Relaxed structures: In0.5Ga0.5As/Al0.5Ga0.5As on AlAs(110)

Each layer is strained to the substrate's lattice, and an alloy is one quasirandom cell.

Bulk In0.5Ga0.5As, strained in its (110) plane (16 As, 8 Ga and 8 In atoms), relaxed in r2SCAN+rVV10:
32
Lattice="8.0115 0 0 0 11.33 0 0 0 8.5073" pbc="T T T"
As 6.006 4.094 0.951
In 7.967 5.749 1.023
In 4.045 5.753 1.028
As 2.102 9.888 0.953
Ga 4.047 11.289 1.026
In 7.975 11.325 1.027
As 2 4.216 1.07
As 5.911 9.777 1.068
As 4.009 1.156 3.185
In 2.046 2.811 3.233
In 5.968 2.817 3.227
As 7.91 7.167 3.185
In 2.04 8.594 3.224
Ga 5.968 8.564 3.227
As 0.001 1.271 3.304
As 4.106 7.049 3.299
As 2.105 4.342 5.317
As 6.005 9.883 5.32
Ga 4.04 11.299 5.345
As 5.907 4.218 5.433
Ga 4.048 5.741 5.353
In 7.972 5.76 5.353
As 2.001 9.994 5.43
Ga 7.971 11.304 5.351
As 7.912 1.389 7.325
As 4.009 7.163 7.334
As 4.104 1.272 7.44
In 2.041 2.82 7.407
Ga 5.966 2.793 7.408
As 0.003 7.282 7.445
Ga 2.044 8.584 7.411
Ga 5.974 8.577 7.416

A superlattice of the two layers (16 Al, 64 As, 32 Ga and 16 In atoms), relaxed in r2SCAN:
128
Lattice="8.0115 0 0 0 11.33 0 0 0 33.0058" pbc="T T T"
As 2.002 4.121 1.008
As 6.01 4.083 1.019
In 7.993 5.707 1.032
As 2.094 9.853 0.979
In 4.024 5.706 1.075
As 5.917 9.78 1.101
Ga 4.027 11.285 1.05
In 7.99 11.324 1.079
As 4.006 1.118 3.226
In 2.052 2.784 3.23
As 7.916 7.135 3.191
Ga 5.97 8.538 3.246
In 5.964 2.781 3.276
As 4.103 7.021 3.334
In 2.04 8.568 3.255
As 0.004 1.25 3.361
As 2.109 4.312 5.321
Ga 4.047 5.72 5.393
In 7.974 5.728 5.366
As 6.007 9.844 5.351
Ga 4.039 11.261 5.382
Ga 7.971 11.273 5.399
As 5.904 4.193 5.472
As 1.999 9.959 5.466
As 7.91 1.36 7.372
In 2.04 2.793 7.42
Ga 5.964 2.765 7.445
As 4.007 7.13 7.382
Ga 2.039 8.55 7.448
Ga 5.979 8.539 7.446
As 4.102 1.243 7.469
As 0.005 7.237 7.471
As 6.003 4.062 9.498
As 2.099 9.854 9.497
As 1.999 4.178 9.599
In 4.042 5.719 9.587
In 7.967 5.715 9.566
As 5.914 9.747 9.598
Ga 4.044 11.253 9.557
In 7.976 11.298 9.584
As 4.009 1.115 11.714
As 7.909 7.138 11.728
In 2.05 2.776 11.766
In 5.968 2.779 11.768
Ga 5.969 8.537 11.755
In 2.039 8.563 11.77
As 0.003 1.237 11.87
As 4.108 7.022 11.858
As 2.104 4.326 13.835
Ga 4.05 5.728 13.927
In 7.972 5.74 13.902
As 6.009 9.838 13.855
Ga 4.039 11.263 13.872
Ga 7.973 11.276 13.925
As 5.912 4.195 13.96
As 1.999 9.944 13.989
As 4.094 1.308 15.914
As 7.913 1.344 15.929
In 2.015 2.837 15.944
Ga 5.993 8.531 15.947
Ga 5.986 2.812 15.962
As 4.007 7.104 15.956
Ga 2.022 8.537 15.983
As 0.001 7.176 16.061
Al 7.997 0.004 17.967
As 6.007 4.265 17.951
Al 4.023 5.703 17.973
Al 7.991 5.708 18.007
As 2.004 9.946 17.985
As 6.005 9.918 17.978
Ga 4.018 11.326 17.979
As 2.001 4.347 18.068
As 0 1.448 19.953
As 4.005 1.454 19.96
Al 2.002 2.863 20.001
Al 6.008 2.859 19.964
As 4.01 7.113 19.975
As 8.006 7.113 20.006
Al 2.002 8.522 19.977
Ga 6.006 8.523 19.992
Ga 0 0.036 21.964
Ga 4.006 0.036 21.971
As 2.001 4.276 22
As 6.011 4.276 21.968
Ga 4.008 5.693 21.976
Al 8.01 5.695 21.994
As 2.004 9.949 21.967
As 6.008 9.956 21.979
As 0.002 1.448 23.969
As 4.003 1.445 23.981
Al 2.004 2.864 23.992
Ga 6.006 2.858 23.969
As 4.006 7.116 23.97
As 8.011 7.119 23.98
Ga 2.005 8.536 23.968
Ga 6.006 8.536 23.979
Al -0.001 0.03 25.967
Ga 4.009 0.027 25.987
As 2.003 4.285 25.987
As 6.009 4.28 25.973
Al 4.009 5.693 25.965
Al 8.009 5.698 25.971
As 2.001 9.946 25.974
As 6.011 9.944 25.989
As 0 1.455 27.958
As 4.006 1.456 27.989
Al 2.004 2.865 27.985
Al 6.008 2.863 27.976
As 0.002 7.104 27.971
As 4.005 7.11 27.962
Al 2.003 8.523 27.968
Ga 6.008 8.523 27.994
Ga 0 0.031 29.954
Ga 4.007 0.031 29.991
As 2.008 4.269 29.995
As 6.007 4.274 29.985
Al 0.002 5.687 29.968
Ga 4.009 5.684 29.956
As 2.005 9.961 29.95
As 6.009 9.96 29.988
As 0.002 1.464 31.923
As 4.008 7.144 31.905
As 0.002 7.176 31.898
Ga 2.019 8.542 31.936
As 4.012 1.389 32.036
Al 2.024 2.822 31.975
Ga 5.993 2.812 31.959
Ga 5.997 8.539 31.984
